Relaxed point defects in Hf3ZrO8 (P-1)

Each is one defect in a periodic cell, named by the atoms that it adds and removes. Nearby atoms may have rearranged, and its site needn't be the most stable one. Unless it was free, the lattice is the bulk crystal's, which may come from another functional.

One interstitial Zn atom (Hf24O64ZnZr8, charge +2), loosely relaxed in r2SCAN:
97
Lattice="1.7794 10.4583 -0.0022 -9.3587 5.2644 0.0025 -0.8717 -5.2199 10.3862" pbc="T T T"
Hf -5.568 4.2 0.23
Hf -0.47 4.18 0.188
Hf -4.7 9.418 0.223
Hf 0.42 9.397 0.205
O -2.101 0.824 0.86
O -6.341 6.085 0.928
O -1.2 6.08 0.855
O -5.431 11.309 0.861
O -4.455 2.547 1.244
O -7.813 12.989 1.233
O -9.14 5.177 1.307
O -4.016 5.185 1.333
O -8.685 7.784 1.258
O -3.589 7.767 1.26
O -8.261 10.409 1.303
O -3.131 10.396 1.331
O -6.76 3.447 1.71
O -1.624 3.447 1.7
O -5.882 8.694 1.739
O -0.716 8.673 1.736
Hf -0.93 1.552 2.339
Hf -5.137 6.812 2.391
Hf -0.023 6.762 2.371
Hf -4.245 12.039 2.362
Zr -7.647 8.99 2.739
Zr -8.513 3.692 2.755
Zr -3.353 3.767 2.799
Zr -2.448 8.976 2.79
O -2.629 1.829 3.435
O -1.739 7.042 3.449
O -5.98 12.249 3.441
O -6.868 7.097 3.573
O -0.352 0.046 3.787
O 0.664 5.327 3.848
O 0.135 2.688 3.915
O -4.94 2.798 3.935
O -4.494 5.424 3.872
O 1.057 7.919 3.948
O -3.567 10.666 3.869
O -4.044 8.031 3.96
O -7.321 4.424 4.308
O -2.182 4.461 4.337
O -6.358 9.667 4.37
O -1.331 9.667 4.371
Hf -8.24 6.14 4.911
Hf -3.751 1.186 4.972
Hf -2.901 6.377 4.977
Hf -7.134 11.605 4.994
Hf -1.401 -1.124 5.407
Hf -5.559 4.212 5.394
Hf -0.462 4.177 5.38
Zn -6.731 8.09 5.428
Hf -4.461 9.548 5.406
O -7.145 0.9 6.033
O -2.021 0.859 6
O -1.168 6.076 6.034
O -6.348 6.156 6.027
O -4.404 2.602 6.43
O -8.557 7.793 6.361
O -3.512 7.827 6.45
O -9.553 2.543 6.454
O -9.144 5.125 6.498
O -4.001 5.191 6.532
O -8.201 10.368 6.527
O -4.795 -0.01 6.564
O -2.515 -1.758 6.948
O -6.739 3.534 6.918
O -1.578 3.474 6.923
O -5.789 8.802 6.954
Zr -5.994 1.617 7.589
Zr -0.902 1.555 7.575
Zr -5.072 6.797 7.627
Zr -0.005 6.771 7.581
Hf -4.223 -1.472 8.04
Hf -8.464 3.754 8.014
Hf -3.326 3.759 8
Hf -7.581 9.043 8.095
O -2.619 1.843 8.631
O -7.73 1.883 8.671
O -6.835 7.131 8.653
O -1.737 7.085 8.668
O -0.217 0.142 9.031
O -0.674 -2.461 9.143
O -5.362 0.169 9.075
O -4.885 2.805 9.136
O 0.224 2.779 9.113
O -4.456 5.388 9.065
O 0.667 5.371 9.066
O -4.028 8.02 9.136
O -3.05 -0.748 9.518
O -7.276 4.484 9.51
O -2.156 4.458 9.509
O -6.374 9.737 9.529
Hf -3.791 1.146 10.175
Hf -8.902 1.16 10.189
Hf -8.006 6.373 10.153
Hf -2.899 6.363 10.182

One interstitial Zn atom (Hf24O64ZnZr8), loosely relaxed in r2SCAN:
97
Lattice="1.7794 10.4583 -0.0022 -9.3587 5.2644 0.0025 -0.8717 -5.2199 10.3862" pbc="T T T"
Hf -0.454 4.145 0.223
Hf -5.572 4.175 0.2
Hf -4.709 9.39 0.239
Hf 0.401 9.376 0.236
O -6.291 6.077 0.801
O -2.132 0.79 0.863
O -1.206 6.041 0.886
O -5.443 11.286 0.904
O -4.473 2.515 1.226
O -8.714 7.753 1.24
O -4.022 5.143 1.324
O -9.147 5.163 1.299
O -3.558 7.74 1.251
O -3.134 10.37 1.327
O -7.793 12.973 1.29
O -8.267 10.375 1.353
O -1.66 3.407 1.677
O -6.743 3.467 1.704
O -5.867 8.643 1.724
O -0.726 8.631 1.733
Hf -0.929 1.511 2.357
Hf 0.005 6.727 2.389
Hf -5.153 6.766 2.357
Hf -4.237 12.035 2.368
Zr -3.353 3.737 2.805
Zr -8.476 3.765 2.803
Zr -2.444 8.952 2.8
Zr -7.622 8.866 2.86
O -6.945 6.886 3.293
O -2.677 1.788 3.409
O -1.714 7.027 3.474
O -5.92 12.366 3.481
O -0.307 0.069 3.825
O -0.067 2.631 3.885
O -4.947 2.788 3.937
O 0.686 5.338 3.891
O -4.485 5.404 3.867
O 1.078 7.933 3.941
O -4.034 7.996 3.944
O -3.529 10.652 3.863
O -6.133 9.874 4.174
O -2.171 4.443 4.316
O -1.293 9.651 4.35
O -7.312 4.456 4.354
Hf -7.091 11.644 4.944
Hf -3.76 1.158 4.969
Hf -8.105 6.341 4.953
Hf -2.893 6.339 4.972
Hf -1.34 -1.099 5.396
Hf -0.442 4.103 5.382
Hf -5.584 4.206 5.4
Zn -7.066 8.625 5.401
Hf -4.477 9.505 5.385
O -2.066 0.819 6.029
O -1.158 6.027 6.047
O -6.329 6.124 6.043
O -7.149 0.873 6.062
O -9.541 2.53 6.445
O -4.424 2.571 6.437
O -3.514 7.797 6.443
O -4.801 -0.049 6.548
O -9.139 5.117 6.519
O -3.999 5.171 6.526
O -8.154 10.32 6.527
O -8.763 7.721 6.606
O -2.503 -1.786 6.922
O -6.74 3.511 6.934
O -1.659 3.452 6.909
O -5.852 8.754 6.892
Zr -0.942 1.498 7.592
Zr -5.999 1.592 7.593
Zr -5.115 6.786 7.575
Zr 0.001 6.752 7.558
Hf -4.205 -1.496 8.025
Hf -3.349 3.745 8.002
Hf -8.467 3.754 8.011
Hf -7.637 8.969 8.139
O -7.749 1.864 8.652
O -2.653 1.853 8.676
O -6.84 7.107 8.702
O -1.725 7.067 8.664
O -0.678 -2.481 9.13
O -5.342 0.142 9.055
O -0.224 0.115 9.069
O -4.924 2.787 9.146
O 0.646 5.341 9.058
O -4.475 5.38 9.055
O -4.025 8.012 9.108
O 0.197 2.74 9.208
O -3.028 -0.766 9.502
O -2.167 4.444 9.507
O -7.283 4.469 9.522
O -6.391 9.703 9.516
Hf -8.908 1.148 10.174
Hf -3.79 1.12 10.185
Hf -8.027 6.343 10.208
Hf -2.91 6.339 10.163

One interstitial Zn atom (Hf48O128ZnZr16, charge +1, atomic moments summing to 0.8 μB), relaxed in r2SCAN:
193
Lattice="-8.469 10.4936 0.0014 -10.2303 0.0445 10.3886 10.2664 -0.026 10.3815" pbc="T T T"
O -4 5.135 1.331
O -8.242 10.372 1.309
O -1.631 3.4 1.701
O -5.845 8.661 1.718
Hf -0.92 1.501 2.359
Hf -5.12 6.774 2.381
Zr -3.35 3.708 2.806
Zr -7.586 8.937 2.794
O -2.647 1.772 3.439
O -6.843 7.031 3.462
O -0.289 0.052 3.823
O 0.042 2.644 3.907
O -4.939 2.746 3.941
O -4.471 5.376 3.865
O -9.169 7.955 3.942
O -4.034 7.975 3.944
O -7.275 4.442 4.341
O -2.164 4.434 4.32
O -6.395 9.645 4.329
O -11.532 9.678 4.344
Hf 1.256 0.979 4.932
Hf -3.797 1.1 4.974
Hf -8.02 6.336 4.979
Hf -2.899 6.336 4.975
Hf -0.478 4.126 5.386
Hf -5.553 4.167 5.415
Hf -9.814 9.376 5.407
Hf -4.665 9.404 5.404
Zn 2.314 3.284 5.47
O -2.068 0.805 6.037
O 3.039 0.844 6.036
O -1.149 6.026 6.044
O -6.292 6.069 6.051
O -4.406 2.533 6.445
O -8.644 7.759 6.449
O -3.514 7.765 6.438
O 0.681 2.469 6.508
O 1.216 5.032 6.508
O -9.092 5.135 6.533
O -3.965 5.134 6.526
O -8.23 10.339 6.508
O -13.331 10.399 6.529
O -3.095 10.372 6.524
O -1.62 3.44 6.917
O -6.728 3.472 6.926
O 3.539 3.482 6.92
O -10.969 8.71 6.932
O -5.839 8.71 6.917
O -0.717 8.665 6.905
Zr -0.914 1.5 7.575
Zr 4.265 1.504 7.58
Zr -5.996 1.551 7.574
Zr -10.222 6.789 7.588
Zr -5.109 6.778 7.568
Zr 0.012 6.757 7.564
Hf -8.445 3.739 8.017
Hf -3.337 3.726 8.015
Hf -2.434 8.947 7.999
Hf -12.681 8.995 8.017
Hf -7.562 8.962 8.01
Hf 1.758 3.722 8.155
O -7.729 1.847 8.663
O -2.614 1.833 8.673
O 2.535 1.844 8.688
O -11.96 7.097 8.674
O -6.832 7.082 8.672
O -1.707 7.058 8.658
O 4.907 0.098 9.047
O -5.33 0.134 9.063
O -0.208 0.11 9.054
O 5.348 2.734 9.123
O -10.018 2.78 9.14
O -4.896 2.767 9.142
O 0.676 5.346 9.066
O -9.567 5.377 9.071
O -4.447 5.366 9.062
O -14.247 8.035 9.143
O -9.124 8.009 9.144
O -3.995 7.996 9.128
O 1.12 7.972 9.125
O 0.217 2.745 9.172
O -2.138 4.443 9.51
O 2.994 4.438 9.539
O -12.378 4.485 9.522
O -7.259 4.461 9.517
O -16.619 9.719 9.51
O -11.49 9.709 9.515
O -6.365 9.697 9.498
O -1.254 9.669 9.49
Hf -8.896 1.117 10.167
Hf -3.775 1.106 10.183
Hf 1.35 1.077 10.184
Hf 6.47 1.069 10.163
Hf -2.883 6.335 10.167
Hf 2.253 6.338 10.184
Hf -13.123 6.378 10.183
Hf -8.002 6.35 10.18
Hf 4.72 4.137 10.61
Hf -10.67 4.182 10.606
Hf -5.552 4.164 10.608
Hf -0.443 4.155 10.624
Hf -14.905 9.433 10.601
Hf -9.785 9.409 10.603
Hf -4.659 9.397 10.591
Hf 0.459 9.378 10.581
O -7.173 0.829 11.238
O 8.171 0.766 11.234
O -2.056 0.811 11.268
O 3.062 0.793 11.263
O -1.177 6.042 11.266
O 3.962 6.033 11.261
O -11.417 6.077 11.278
O -6.292 6.059 11.276
O -9.563 2.519 11.635
O -4.422 2.513 11.642
O 0.7 2.489 11.648
O 5.817 2.477 11.621
O -8.656 7.749 11.647
O -3.533 7.742 11.627
O 1.589 7.72 11.63
O -13.779 7.775 11.645
O -9.116 5.15 11.722
O -3.982 5.145 11.717
O 1.14 5.126 11.707
O -13.341 10.405 11.718
O -8.215 10.387 11.705
O -3.097 10.375 11.698
O -6.729 3.424 12.102
O -1.587 3.42 12.115
O 3.535 3.412 12.103
O -10.944 8.679 12.112
O -5.823 8.673 12.094
O -0.696 8.653 12.095
Hf -5.997 1.542 12.746
Hf -5.088 6.796 12.749
Hf -0.863 1.525 12.764
Hf 4.251 1.519 12.759
Hf -10.219 6.788 12.768
Hf 0.028 6.758 12.757
Zr -8.489 3.681 13.177
Zr -3.302 3.729 13.191
Zr 1.804 3.708 13.203
Zr -12.674 8.991 13.202
Zr -7.548 8.987 13.195
Zr -2.429 8.968 13.186
O -7.761 1.74 13.772
O 2.537 1.788 13.847
O -1.681 7.045 13.839
O -2.58 1.808 13.855
O -11.931 7.072 13.871
O -6.788 7.092 13.863
O -0.22 0.129 14.243
O 4.898 0.119 14.237
O 0.667 5.347 14.241
O -5.345 0.16 14.252
O 0.213 2.724 14.33
O -4.892 2.766 14.337
O -9.526 5.374 14.267
O -4.399 5.41 14.257
O -9.13 7.994 14.33
O -4.005 7.992 14.319
O -7.073 4.554 14.621
O -2.13 4.443 14.731
O -11.491 9.713 14.719
O -6.364 9.692 14.717
Hf -7.963 6.409 15.346
Hf -3.759 1.116 15.358
Hf 1.364 1.095 15.361
Hf -2.819 6.386 15.359
Hf -0.4 4.152 15.796
Hf -5.329 4.264 15.783
Hf -9.77 9.426 15.793
Hf -4.639 9.412 15.793
O -2.047 0.824 16.444
O 3.084 0.814 16.433
O -6.232 6.086 16.443
O -1.121 6.068 16.428
O 0.736 2.513 16.831
O -4.379 2.566 16.837
O -8.62 7.768 16.83
O -3.49 7.786 16.828
O -3.878 5.175 16.935
O -8.193 10.375 16.904
O -1.581 3.463 17.309
O -5.824 8.715 17.304
Zr -0.848 1.539 17.956
Zr -5.073 6.814 17.975
Hf -3.28 3.734 18.421
Hf -7.538 8.984 18.396
O -2.584 1.847 19.054
O -6.815 7.091 19.056
O -0.193 0.12 19.435
O -4.424 5.373 19.451
